Relaxed structures from a DFT study of these cases:
- MoO2Cl2 adsorbed on a full inhibitor layer of trimethoxy(propyl)silane (bound by Si(nPr)(OMe)3 + H* → SiC5H13O2* + CH4O; 2.3 per nm²) on hydroxylated monoclinic ZrO2(-111), with 4.5 bridging OH per nm²
- the reaction O-[C5H13O2Si]* + MoO2Cl2 → O-MoOCl2(O[C5H13O2Si])* at a full inhibitor layer of trimethoxy(propyl)silane (bound by Si(nPr)(OMe)3 + H* → SiC5H13O2* + CH4O; 2.3 per nm²) on hydroxylated monoclinic ZrO2(-111), with 4.5 bridging OH per nm²
- the reaction O-H* + MoO2Cl2 → O-MoO2Cl* + HCl at a full inhibitor layer of trimethoxy(propyl)silane (bound by Si(nPr)(OMe)3 + H* → SiC5H13O2* + CH4O; 2.3 per nm²) on hydroxylated monoclinic ZrO2(-111), with 4.5 bridging OH per nm²
- MoO2Cl2 adsorbed on a full inhibitor layer of trimethoxy(propyl)silane (bound by Si(nPr)(OMe)3 + H* → SiC5H13O2* + CH4O; 2.3 per nm²), less one molecule per cell, on hydroxylated monoclinic ZrO2(-111), with 4.5 bridging OH per nm²
- the reaction O-H* + MoO2Cl2 → O-MoO2Cl* + HCl at a full inhibitor layer of trimethoxy(propyl)silane (bound by Si(nPr)(OMe)3 + H* → SiC5H13O2* + CH4O; 2.3 per nm²), less one molecule per cell, on hydroxylated monoclinic ZrO2(-111), with 4.5 bridging OH per nm²
- the reaction O-[C5H13O2Si]* + MoO2Cl2 → O-MoO2Cl* + [C5H13O2Si]Cl* at a full inhibitor layer of trimethoxy(propyl)silane (bound by Si(nPr)(OMe)3 + H* → SiC5H13O2* + CH4O; 2.3 per nm²), less one molecule per cell, on hydroxylated monoclinic ZrO2(-111), with 4.5 bridging OH per nm²

They can include metastable forms and reference structures, such as a clean host or a free molecule. Learned potentials proposed many of the starting structures, and made any amorphous part.

A slab (C15H48O84Si3Zr36), relaxed in r2SCAN+rVV10 with the first 45 atoms held:
186
Lattice="11.9703 0 0 -4.9808 11.1149 0 0 0 30" pbc="T T F"
H 0.136 2.003 6.001
H 6.455 5.707 6.001
H 0.808 9.414 6
H 7.439 2.711 6.131
H 1.79 6.416 6.131
H -3.862 10.115 6.135
O -0.314 2.757 6.399
O 6.005 6.461 6.4
O 0.357 10.167 6.4
O 7.946 3.331 6.665
O 2.297 7.037 6.664
O -3.355 10.739 6.665
O 10.665 0.424 7.316
O 5.014 4.129 7.315
O -0.636 7.834 7.316
O 4.149 0.677 7.63
O 8.146 0.699 7.563
Zr 9.684 2.355 7.648
O -1.501 4.382 7.631
O 2.496 4.404 7.561
Zr 4.033 6.059 7.648
O -3.155 8.109 7.562
O 4.819 8.087 7.63
Zr -1.617 9.764 7.648
Zr 3.741 2.632 8.046
Zr -1.91 6.337 8.046
Zr 4.411 10.042 8.046
Zr 6.226 0.108 8.101
Zr 0.575 3.813 8.1
Zr 6.894 7.518 8.101
O 1.751 2.014 8.175
O 8.07 5.719 8.178
O 2.42 9.424 8.178
Zr 0.501 0.4 8.405
Zr 6.821 4.106 8.405
Zr 1.17 7.811 8.405
O 5.89 2.14 8.743
O 0.24 5.845 8.743
O 6.559 9.55 8.743
O -0.659 2.231 9.026
O 5.661 5.936 9.027
O 0.01 9.641 9.027
O 8.57 3.07 9.241
O 2.919 6.775 9.241
O -2.731 10.48 9.241
O 3.791 2.986 9.992
O -1.862 6.7 9.99
O 4.46 10.398 9.989
O 6.674 0.177 10.319
O 1.028 3.88 10.316
O 7.339 7.591 10.316
O 0.25 0.315 10.542
O 6.57 4.023 10.539
O 0.916 7.722 10.539
Zr 5.546 2.035 10.862
Zr -0.104 5.74 10.864
Zr 6.217 9.443 10.861
O 4.255 0.464 11.106
Zr -0.264 2.325 11.149
O -1.402 4.175 11.076
O 4.92 7.877 11.109
Zr 6.053 6.032 11.157
Zr 0.404 9.729 11.155
Zr 8.621 3.552 11.262
Zr 2.965 7.239 11.269
Zr -2.68 10.944 11.269
O 9.733 1.742 11.389
O 4.08 5.438 11.382
O -1.569 9.143 11.385
Zr 8.444 0.152 11.577
Zr 2.797 3.854 11.587
Zr -2.855 7.558 11.588
O 1.811 1.847 11.903
O 8.108 5.578 11.899
O 2.462 9.255 11.899
O 7.297 1.984 12.083
O 1.642 5.683 12.082
O -4.011 9.386 12.083
O 5.246 10.403 12.448
O 4.6 2.993 12.452
O -1.068 6.689 12.454
O -0.209 2.739 13.162
O 6.041 6.36 13.202
O 0.39 10.059 13.194
O 8.892 3.644 13.452
O 3.259 7.295 13.494
O -2.392 11 13.489
O 8.078 0.022 13.66
O 2.499 3.756 13.685
O -3.168 7.452 13.696
Zr 1.501 1.748 14.048
Zr 7.805 5.455 14.057
Zr 2.156 9.146 14.051
Zr 7.692 2.023 14.274
Zr 1.991 5.725 14.32
Zr -3.662 9.441 14.32
Zr 5.184 10.72 14.447
O 0.255 0.174 14.54
O 5.695 1.473 14.513
Zr 4.559 3.267 14.473
O 0.022 5.173 14.499
Zr -1.116 6.952 14.481
O 0.921 7.557 14.54
O 6.339 8.899 14.492
O 6.599 3.85 14.559
O 9.779 1.652 14.711
Zr -1.287 3.566 14.711
Zr 5.043 7.336 14.736
Zr -0.597 11.021 14.728
O 4.099 5.359 15.038
O -1.57 9.059 15.028
O 3.285 1.731 15.108
O -2.376 5.398 15.136
O 3.941 9.164 15.114
O 0.511 2.755 15.695
O 6.836 6.469 15.704
O 1.19 10.154 15.699
H 1.061 3.475 16.069
H 7.381 7.172 16.109
H 1.746 10.862 16.077
O 7.758 1.373 16.297
O 2.061 5.1 16.308
O -3.601 8.855 16.315
O -1.075 7.518 16.737
O 10.161 0.242 16.834
O 9.855 3.036 16.849
O 4.588 3.81 16.751
Si 3.609 5.255 16.839
O 4.213 6.912 16.778
Si -2.045 8.961 16.836
O -1.388 10.588 16.783
Si 9.115 1.524 17.13
H 6.14 2.596 17.316
H 0.495 6.317 17.3
H 6.895 10.311 17.299
H 0.046 0.963 17.45
H 4.076 1.341 17.454
H -1.573 4.919 17.463
H 4.596 8.808 17.46
C 11.364 0.102 17.622
C 5.648 3.506 17.657
H 6.381 4.32 17.657
C -0.088 7.146 17.702
C 9.82 4.08 17.844
C 4.083 7.909 17.798
C 3.69 0.407 17.859
H 0.588 7.988 17.883
H 3.029 8.155 17.947
H 8.793 4.414 18
H 0.828 4.069 18.198
H 7.023 8.067 18.226
H 2.705 0.602 18.286
H -2.816 6.766 18.462
H 4.359 0.029 18.634
H -0.555 6.848 18.643
H 2.258 11.019 18.567
H 11.107 0.019 18.681
H 3.064 3.037 18.657
H 5.264 3.358 18.67
C 3.352 5.194 18.728
H 4.523 7.559 18.731
C -2.324 8.873 18.72
H 10.254 3.73 18.779
C 8.7 1.454 18.946
H 2.707 6.031 19.021
H -2.929 9.732 19.034
H 8.004 2.275 19.162
C 1.19 3.901 19.212
C 2.715 3.89 19.247
H 4.301 5.372 19.248
C -3.055 7.583 19.152
C 7.4 7.74 19.195
H 3.774 10.424 19.2
C 8.026 0.12 19.299
H -1.382 8.972 19.27
H 6.908 6.797 19.451
H 9.564 1.621 19.599
H 0.779 2.953 19.57
H 0.791 4.7 19.845
H 7.105 8.485 19.94
H -2.705 7.26 20.139
H 3.039 3.7 20.277
C 7.431 0.105 20.7
H 6.672 0.884 20.806
H 1.98 10.26 20.925
H 8.198 0.287 21.457

A slab (C10Cl2H36MoO84Si2Zr36), relaxed in r2SCAN+rVV10 with the first 45 atoms held:
171
Lattice="11.9703 0 0 -4.9808 11.1149 0 0 0 27.5" pbc="T T F"
H 0.136 2.003 6.001
H 6.455 5.707 6.001
H 0.808 9.414 6
H 7.439 2.711 6.131
H 1.79 6.416 6.131
H -3.862 10.115 6.135
O -0.314 2.757 6.399
O 6.005 6.461 6.4
O 0.357 10.167 6.4
O 7.946 3.331 6.665
O 2.297 7.037 6.664
O -3.355 10.739 6.665
O 10.665 0.424 7.316
O 5.014 4.129 7.315
O -0.636 7.834 7.316
O 4.149 0.677 7.63
O 8.146 0.699 7.563
Zr 9.684 2.355 7.648
O -1.501 4.382 7.631
O 2.496 4.404 7.561
Zr 4.033 6.059 7.648
O -3.155 8.109 7.562
O 4.819 8.087 7.63
Zr -1.617 9.764 7.647
Zr 3.741 2.632 8.046
Zr -1.91 6.337 8.046
Zr 4.411 10.042 8.046
Zr 6.226 0.108 8.101
Zr 0.575 3.813 8.1
Zr 6.894 7.518 8.101
O 1.751 2.014 8.175
O 8.07 5.719 8.178
O 2.42 9.424 8.178
Zr 0.501 0.4 8.405
Zr 6.821 4.106 8.405
Zr 1.17 7.811 8.405
O 5.89 2.14 8.743
O 0.24 5.845 8.743
O 6.559 9.55 8.743
O -0.659 2.231 9.026
O 5.661 5.936 9.027
O 0.01 9.641 9.027
O 8.57 3.07 9.241
O 2.919 6.775 9.241
O -2.731 10.48 9.241
O 3.782 2.994 9.986
O -1.861 6.687 9.993
O 4.459 10.398 9.984
O 6.672 0.164 10.317
O 1.025 3.89 10.322
O 7.34 7.578 10.314
O 0.255 0.323 10.539
O 6.568 4.031 10.534
O 0.923 7.719 10.544
Zr 5.541 2.034 10.857
Zr -0.1 5.741 10.873
Zr 6.217 9.445 10.858
O 4.255 0.46 11.104
O -1.401 4.177 11.095
O 4.918 7.878 11.115
Zr -0.268 2.333 11.152
Zr 6.052 6.033 11.158
Zr 0.407 9.724 11.157
Zr 8.613 3.549 11.263
Zr 2.966 7.232 11.278
Zr -2.679 10.939 11.263
O 9.735 1.748 11.389
O 4.079 5.441 11.376
O -1.568 9.135 11.37
Zr 8.446 0.163 11.569
Zr 2.796 3.866 11.59
Zr -2.854 7.557 11.583
O 1.802 1.863 11.905
O 8.098 5.564 11.922
O 2.482 9.243 11.921
O 7.295 1.996 12.047
O 1.639 5.684 12.121
O -4.009 9.379 12.067
O 4.577 2.995 12.425
O 5.274 10.433 12.421
O -1.065 6.684 12.463
O -0.244 2.714 13.191
O 6.025 6.381 13.209
O 0.399 10.038 13.187
O 8.908 3.604 13.483
O 3.28 7.239 13.538
O -2.399 10.977 13.451
O 8.125 0.073 13.643
O 2.521 3.782 13.711
O -3.176 7.454 13.679
Zr 1.498 1.726 14.019
Zr 7.788 5.464 14.066
Zr 2.155 9.149 14.058
Zr 7.636 2.027 14.301
Zr -3.639 9.426 14.314
O 5.666 1.449 14.397
Zr 2.013 5.721 14.395
Zr 5.216 10.729 14.429
O 0.285 0.166 14.538
Zr 4.549 3.225 14.456
O 6.568 3.863 14.507
Zr -1.113 6.982 14.484
O 0.935 7.547 14.536
O 6.352 8.909 14.47
O 0.047 5.17 14.556
Zr -1.309 3.619 14.724
Zr 5.057 7.368 14.744
Zr -0.611 10.996 14.725
O 3.261 1.671 15.045
O 9.74 1.662 14.993
O -1.551 9.048 14.982
O 3.975 9.211 15.015
O -2.384 5.439 15.116
O 4.226 5.321 15.202
O 0.481 2.7 15.725
O 6.815 6.512 15.694
O 1.194 10.176 15.676
H 7.37 7.183 16.141
H 1.721 10.876 16.11
O 7.68 1.44 16.263
O 2.055 4.9 16.337
O -3.586 8.825 16.301
H 0.225 2.034 16.374
H 1.45 4.147 16.47
O 10.24 0.148 16.691
O 4.567 3.272 16.677
O -1.066 7.546 16.747
O 9.906 3.142 16.793
O -1.447 10.586 16.775
Si 9.209 1.53 16.852
Si -2.063 8.953 16.891
Cl 3.568 7.358 17.058
Mo 4.084 4.866 17.201
H 0.494 6.332 17.324
H 6.739 10.017 17.367
H 3.777 1.398 17.454
H -1.605 5.004 17.519
C -0.048 7.197 17.702
C 5.759 10.365 17.695
C 3.294 0.481 17.777
C 9.826 4.117 17.847
H 0.658 8.024 17.807
H 5.09 9.511 17.801
H 2.22 0.656 17.872
H 8.784 4.388 18.027
O 5.457 5.386 18.014
H 6.172 0.955 18.215
H 7.022 7.876 18.336
H 3.161 10.494 18.271
H -2.741 6.744 18.626
H 3.703 0.165 18.733
C 8.852 1.413 18.701
H -0.493 6.958 18.668
H 5.847 10.872 18.655
H 10.277 3.726 18.759
C -2.327 8.884 18.762
C 8.007 0.158 19.031
H 8.277 2.297 18.995
C 6.52 0.47 19.129
Cl 2.83 4.404 19.09
H -2.952 9.73 19.065
H 9.759 1.445 19.314
C -3.006 7.593 19.265
C 7.446 7.699 19.325
H -1.373 9.037 19.28
H 0.957 10.672 19.282
H 6.994 6.784 19.71
H 6.313 1.147 19.962
H 7.143 8.526 19.974
H 3.366 10.825 19.97
H -2.631 7.346 20.265

A slab (C10Cl2H36MoO84Si2Zr36), relaxed in r2SCAN+rVV10 with the first 45 atoms held:
171
Lattice="11.9703 0 0 -4.9808 11.1149 0 0 0 27.5" pbc="T T F"
H 0.136 2.003 6.001
H 6.455 5.707 6.001
H 0.808 9.414 6
H 7.439 2.711 6.131
H 1.79 6.416 6.131
H -3.862 10.115 6.135
O -0.314 2.757 6.399
O 6.005 6.461 6.4
O 0.357 10.167 6.4
O 7.946 3.331 6.665
O 2.297 7.037 6.664
O -3.355 10.739 6.665
O 10.665 0.424 7.316
O 5.014 4.129 7.315
O -0.636 7.834 7.316
O 4.149 0.677 7.63
O 8.146 0.699 7.563
Zr 9.684 2.355 7.648
O -1.501 4.382 7.631
O 2.496 4.404 7.561
Zr 4.033 6.059 7.648
O -3.155 8.109 7.562
O 4.819 8.087 7.63
Zr -1.617 9.764 7.647
Zr 3.741 2.632 8.046
Zr -1.91 6.337 8.046
Zr 4.411 10.042 8.046
Zr 6.226 0.108 8.101
Zr 0.575 3.813 8.1
Zr 6.894 7.518 8.101
O 1.751 2.014 8.175
O 8.07 5.719 8.178
O 2.42 9.424 8.178
Zr 0.501 0.4 8.405
Zr 6.821 4.106 8.405
Zr 1.17 7.811 8.405
O 5.89 2.14 8.743
O 0.24 5.845 8.743
O 6.559 9.55 8.743
O -0.659 2.231 9.026
O 5.661 5.936 9.027
O 0.01 9.641 9.027
O 8.57 3.07 9.241
O 2.919 6.775 9.241
O -2.731 10.48 9.241
O 3.78 2.993 9.991
O -1.859 6.685 9.993
O 4.457 10.398 9.982
O 6.67 0.166 10.317
O 1.028 3.889 10.325
O 7.338 7.576 10.314
O 0.257 0.325 10.541
O 6.566 4.03 10.535
O 0.923 7.716 10.544
Zr 5.54 2.035 10.859
Zr -0.098 5.737 10.869
Zr 6.214 9.446 10.858
O 4.255 0.461 11.106
O -1.4 4.177 11.092
O 4.918 7.875 11.117
Zr -0.267 2.332 11.156
Zr 6.052 6.03 11.156
Zr 0.407 9.724 11.152
Zr 8.614 3.547 11.265
Zr 2.968 7.229 11.275
Zr -2.68 10.943 11.268
O 9.734 1.747 11.384
O 4.075 5.437 11.372
O -1.567 9.134 11.366
Zr 8.447 0.164 11.567
Zr 2.798 3.86 11.599
Zr -2.855 7.558 11.576
O 1.801 1.866 11.921
O 8.103 5.564 11.915
O 2.481 9.243 11.916
O 7.292 1.998 12.048
O 1.635 5.679 12.129
O -4.008 9.379 12.057
O 4.574 2.995 12.437
O 5.265 10.428 12.416
O -1.055 6.682 12.463
O -0.261 2.712 13.192
O 6.025 6.361 13.206
O 0.393 10.029 13.184
O 8.906 3.603 13.486
O 3.278 7.227 13.534
O -2.388 10.963 13.456
O 8.124 0.079 13.643
O 2.531 3.797 13.739
O -3.172 7.456 13.671
Zr 1.478 1.723 14.044
Zr 2.156 9.155 14.049
Zr 7.794 5.455 14.056
Zr 7.642 2.034 14.304
Zr -3.641 9.426 14.302
O 5.664 1.453 14.396
Zr 2.018 5.729 14.382
Zr 5.209 10.73 14.431
O 0.266 0.158 14.48
Zr 4.547 3.217 14.471
O 6.564 3.864 14.531
Zr -1.109 6.983 14.474
O 6.352 8.907 14.457
O 0.059 5.193 14.602
O 0.946 7.552 14.558
Zr 5.069 7.375 14.737
Zr -0.604 10.994 14.721
Zr -1.288 3.61 14.75
O 9.745 1.661 14.997
O -1.55 9.039 15.004
O 3.969 9.196 14.988
O 3.258 1.663 15.055
O -2.37 5.439 15.097
O 4.212 5.334 15.229
O 0.494 2.7 15.693
O 6.836 6.516 15.676
O 1.218 10.19 15.662
H 7.378 7.186 16.136
H 1.75 10.894 16.088
H 1.075 3.329 16.151
O 7.673 1.438 16.259
O -3.586 8.862 16.285
O 2.091 5.054 16.434
O 10.197 0.111 16.677
O 4.482 3.285 16.705
Si 9.204 1.521 16.85
O 9.807 3.174 16.793
O -1.09 7.524 16.764
O -1.34 10.547 16.784
Si -2.054 8.963 16.87
H 1.412 5.267 17.079
Mo 4.178 4.922 17.223
Cl 3.877 7.452 17.167
H 6.503 9.729 17.235
H -2.201 5.129 17.402
H 4.524 1.135 17.523
H 0.849 7.366 17.451
C -0.163 7.08 17.749
C 5.879 10.484 17.712
C 9.477 4.157 17.791
H -0.243 5.993 17.848
C 3.829 0.366 17.859
H 8.398 4.174 17.963
O 5.634 5.3 17.966
H 2.878 0.84 18.111
H 11.505 0.038 18.285
H 5.161 10.002 18.374
H 3.149 10.415 18.365
H 7.874 7.542 18.47
H 6.885 0.497 18.571
C 8.851 1.342 18.7
H 10.001 3.939 18.722
H -0.385 7.518 18.721
C -2.456 8.926 18.723
H -0.74 10.975 18.729
H -3.092 9.803 18.9
C 7.862 0.189 18.95
H -2.617 6.783 19.006
H 8.395 2.253 19.095
C -3.24 7.676 19.138
Cl 2.944 4.685 19.174
H 9.761 1.19 19.292
H -1.602 9.059 19.397
C 2.769 10.921 20.42
C 8.238 7.728 20.579
H 2.028 10.133 20.577
H 7.585 8.591 20.732
H 7.673 6.832 20.842
H 3.725 10.558 20.806
H 7.458 0.669 21.024
H -2.896 7.821 21.278

A slab (C10H36O82Si2Zr36), relaxed in r2SCAN+rVV10 with the first 45 atoms held:
166
Lattice="11.9703 0 0 -4.9808 11.1149 0 0 0 30" pbc="T T F"
H 0.136 2.003 6.001
H 6.455 5.707 6.001
H 0.808 9.414 6
H 7.439 2.711 6.131
H 1.79 6.416 6.131
H -3.862 10.115 6.135
O -0.314 2.757 6.399
O 6.005 6.461 6.4
O 0.357 10.167 6.4
O 7.946 3.331 6.665
O 2.297 7.037 6.664
O -3.355 10.739 6.665
O 10.665 0.424 7.316
O 5.014 4.129 7.315
O -0.636 7.834 7.316
O 4.149 0.677 7.63
O 8.146 0.699 7.563
Zr 9.684 2.355 7.648
O -1.501 4.382 7.631
O 2.496 4.404 7.561
Zr 4.033 6.059 7.648
O -3.155 8.109 7.562
O 4.819 8.087 7.63
Zr -1.617 9.764 7.648
Zr 3.741 2.632 8.046
Zr -1.91 6.337 8.046
Zr 4.411 10.042 8.046
Zr 6.226 0.108 8.101
Zr 0.575 3.813 8.1
Zr 6.894 7.518 8.101
O 1.751 2.014 8.175
O 8.07 5.719 8.178
O 2.42 9.424 8.178
Zr 0.501 0.4 8.405
Zr 6.821 4.106 8.405
Zr 1.17 7.811 8.405
O 5.89 2.14 8.743
O 0.24 5.845 8.743
O 6.559 9.55 8.743
O -0.659 2.231 9.026
O 5.661 5.936 9.027
O 0.01 9.641 9.027
O 8.57 3.07 9.241
O 2.919 6.775 9.241
O -2.731 10.48 9.241
O 3.783 2.993 9.984
O -1.855 6.697 9.999
O 4.466 10.424 9.98
O 6.671 0.186 10.304
O 1.023 3.894 10.325
O 7.355 7.577 10.326
O 0.25 0.318 10.541
O 6.57 4.026 10.541
O 0.914 7.726 10.544
Zr 5.556 2.027 10.836
Zr -0.103 5.744 10.87
Zr 6.219 9.445 10.862
O 4.922 7.877 11.05
O 4.247 0.466 11.086
O -1.401 4.168 11.077
Zr -0.27 2.327 11.16
Zr 6.046 6.035 11.17
Zr 2.971 7.263 11.25
Zr 0.402 9.74 11.154
Zr 8.617 3.546 11.28
Zr -2.682 10.939 11.271
O 9.746 1.745 11.415
O 4.073 5.441 11.376
O -1.561 9.128 11.412
Zr 8.45 0.163 11.572
Zr 2.772 3.874 11.574
Zr -2.859 7.547 11.598
O 1.792 1.848 11.899
O 8.109 5.553 11.934
O 2.467 9.296 11.871
O 7.293 1.988 12.066
O 1.645 5.704 12.116
O -4.003 9.386 12.078
O 4.565 2.986 12.408
O 5.242 10.379 12.428
O -1.075 6.609 12.486
O -0.234 2.751 13.207
O 6.059 6.412 13.201
O 0.418 10.122 13.179
O 3.314 7.349 13.386
O 8.925 3.599 13.508
O -2.369 11.014 13.502
O 8.155 0.068 13.678
O 2.426 3.751 13.673
O -3.165 7.461 13.698
Zr 1.516 1.742 14.04
Zr 2.184 9.183 14.012
Zr 7.797 5.468 14.076
Zr 7.666 2.038 14.337
Zr 2.123 5.802 14.309
O 0.923 7.602 14.328
Zr -3.685 9.42 14.326
O 0.253 0.15 14.445
Zr 4.543 3.278 14.354
O 5.693 1.467 14.459
O 6.583 3.867 14.545
Zr -1.065 6.998 14.489
O 6.32 8.858 14.522
Zr 5.215 10.663 14.459
Zr -0.59 11.037 14.728
Zr -1.237 3.636 14.762
O 4.151 5.226 14.793
Zr 4.939 7.246 14.781
O 0.181 5.229 14.862
O 9.785 1.662 15.045
O -1.543 9.055 15.026
O 3.294 1.778 15.138
O -2.339 5.441 15.089
O 3.941 9.148 15.121
O 0.497 2.626 15.717
O 1.2 10.135 15.688
O 6.743 6.454 15.753
O 2.995 6.838 16.043
H 7.282 7.174 16.134
H 1.739 10.828 16.116
O 7.72 1.468 16.307
O -3.578 8.859 16.313
H 1.002 3.136 16.354
H 2.554 7.616 16.404
O 10.208 0.058 16.682
O -0.997 7.562 16.746
Si 9.281 1.531 16.829
O 9.924 3.185 16.796
Si -2.025 8.978 16.839
O -1.398 10.616 16.784
H 0.541 6.347 17.328
H 6.662 9.875 17.36
H 3.982 1.369 17.53
H -1.697 5.084 17.461
C -0.042 7.177 17.73
H 4.981 9.376 17.681
C 5.671 10.224 17.654
C 3.403 0.49 17.805
C 9.828 4.164 17.834
H 2.348 0.768 17.87
H 0.633 8.012 17.944
H 8.781 4.364 18.072
H 6.297 1.014 18.27
H 3.227 10.527 18.395
H 7.853 7.667 18.621
H 5.716 10.675 18.644
C 9.002 1.431 18.705
H -1.616 3.826 18.728
H -2.656 6.728 18.699
H -0.529 6.863 18.656
C -2.344 8.879 18.71
H 3.752 0.113 18.763
H 8.491 2.344 19.024
H -2.941 9.75 19.003
C 8.118 0.233 19.116
C -3.135 7.626 19.102
C 6.644 0.603 19.219
H 9.947 1.426 19.26
H -1.426 8.94 19.31
H 1.053 10.844 19.462
H 6.479 1.356 19.994
H 3.474 10.938 20.074
C -3.306 7.471 20.609
H 8.08 6.584 20.863
H 8.156 8.341 21.033
H -2.335 7.387 21.105

A slab (C10Cl2H36MoO84Si2Zr36), relaxed in r2SCAN+rVV10 with the first 45 atoms held:
171
Lattice="11.9703 0 0 -4.9808 11.1149 0 0 0 27.5" pbc="T T F"
H 0.136 2.003 6.001
H 6.455 5.707 6.001
H 0.808 9.414 6
H 7.439 2.711 6.131
H 1.79 6.416 6.131
H -3.862 10.115 6.135
O -0.314 2.757 6.399
O 6.005 6.461 6.4
O 0.357 10.167 6.4
O 7.946 3.331 6.665
O 2.297 7.037 6.664
O -3.355 10.739 6.665
O 10.665 0.424 7.316
O 5.014 4.129 7.315
O -0.636 7.834 7.316
O 4.149 0.677 7.63
O 8.146 0.699 7.563
Zr 9.684 2.355 7.648
O -1.501 4.382 7.631
O 2.496 4.404 7.561
Zr 4.033 6.059 7.648
O -3.155 8.109 7.562
O 4.819 8.087 7.63
Zr -1.617 9.764 7.647
Zr 3.741 2.632 8.046
Zr -1.91 6.337 8.046
Zr 4.411 10.042 8.046
Zr 6.226 0.108 8.101
Zr 0.575 3.813 8.1
Zr 6.894 7.518 8.101
O 1.751 2.014 8.175
O 8.07 5.719 8.178
O 2.42 9.424 8.178
Zr 0.501 0.4 8.405
Zr 6.821 4.106 8.405
Zr 1.17 7.811 8.405
O 5.89 2.14 8.743
O 0.24 5.845 8.743
O 6.559 9.55 8.743
O -0.659 2.231 9.026
O 5.661 5.936 9.027
O 0.01 9.641 9.027
O 8.57 3.07 9.241
O 2.919 6.775 9.241
O -2.731 10.48 9.241
O 3.786 2.993 9.992
O -1.854 6.69 9.991
O 4.46 10.407 9.983
O 6.67 0.178 10.313
O 1.029 3.891 10.326
O 7.344 7.582 10.316
O 0.251 0.32 10.537
O 6.564 4.021 10.54
O 0.924 7.721 10.545
Zr 5.544 2.035 10.866
Zr -0.106 5.74 10.864
Zr 6.217 9.449 10.861
O 4.254 0.464 11.103
O -1.4 4.171 11.09
O 4.919 7.88 11.084
Zr -0.268 2.328 11.157
Zr 6.054 6.031 11.157
Zr 0.408 9.734 11.159
Zr 8.615 3.537 11.264
Zr 2.976 7.257 11.268
Zr -2.678 10.938 11.259
O 9.737 1.74 11.389
O 4.073 5.444 11.39
O -1.564 9.136 11.379
Zr 8.445 0.156 11.576
Zr 2.802 3.853 11.59
Zr -2.852 7.558 11.581
O 1.803 1.85 11.894
O 8.123 5.555 11.893
O 2.469 9.276 11.896
O 7.291 1.981 12.069
O 1.642 5.685 12.116
O -4.002 9.389 12.06
O 5.253 10.407 12.433
O 4.564 2.99 12.458
O -1.051 6.673 12.464
O -0.241 2.708 13.192
O 6.061 6.389 13.181
O 0.398 10.057 13.195
O 8.914 3.583 13.483
O 3.26 7.332 13.475
O -2.386 11.001 13.473
O 8.131 0.048 13.672
O 2.445 3.733 13.712
O -3.16 7.463 13.665
Zr 1.52 1.727 14.014
Zr 7.806 5.452 14.034
Zr 2.163 9.165 14.054
Zr 7.632 2.024 14.325
Zr 2.006 5.744 14.262
Zr -3.647 9.432 14.304
O 6.343 8.896 14.449
O 0.264 0.159 14.507
O 5.663 1.468 14.453
Zr 4.533 3.259 14.491
O 6.567 3.864 14.504
Zr -1.105 6.983 14.486
O 0.938 7.555 14.52
Zr 5.197 10.682 14.46
O 0.065 5.155 14.607
Zr -1.308 3.615 14.725
Zr 5.066 7.336 14.753
Zr -0.602 11.008 14.752
O 4.062 5.362 14.886
O 9.747 1.642 15.007
O -1.551 9.048 15.002
O 3.269 1.709 15.112
O -2.368 5.438 15.077
O 3.951 9.146 15.126
O 6.894 6.472 15.644
O 1.195 10.17 15.685
O 0.401 2.551 15.765
H 0.008 1.718 16.077
H 7.409 7.153 16.118
H 1.729 10.864 16.126
O 7.681 1.401 16.279
O -3.604 8.865 16.278
O 2.096 5.357 16.457
O 10.268 0.139 16.692
O 4.569 3.778 16.744
O -1.11 7.527 16.747
O 9.793 3.189 16.761
O 4.531 6.894 16.822
O -1.413 10.579 16.788
Si 9.213 1.527 16.855
Si -2.074 8.963 16.871
Mo 3.756 5.31 17.042
H 0.733 2.974 17.256
H -2.109 5.136 17.396
H 6.73 9.965 17.376
H 3.973 1.354 17.507
H 0.069 6.011 17.484
C -0.214 7.028 17.75
H 5.059 9.464 17.727
C 5.744 10.313 17.684
C 3.413 0.472 17.81
C 9.506 4.18 17.769
H 0.686 7.649 17.772
H 2.362 0.743 17.906
H 8.427 4.246 17.919
H 3.209 10.486 18.311
H 6.233 0.938 18.378
H 7.737 7.683 18.49
Cl 0.821 3.06 18.601
C 8.921 1.403 18.713
H 10.012 3.923 18.697
H -0.688 7.027 18.73
C -2.466 8.893 18.723
H 5.804 10.788 18.661
H 3.795 0.101 18.758
H -2.806 6.748 18.856
H 8.348 2.277 19.034
H -3.043 9.793 18.966
C 8.106 0.142 19.086
C -3.326 7.68 19.103
C 6.628 0.454 19.273
H 9.861 1.457 19.272
Cl 3.579 5.322 19.306
H -1.58 8.94 19.368
H 1.07 10.658 19.456
H 3.527 10.801 19.996
H 6.468 1.132 20.115
C 8.256 7.66 20.577
H 7.637 6.792 20.817
H 7.689 8.557 20.842
H -2.829 7.63 21.216
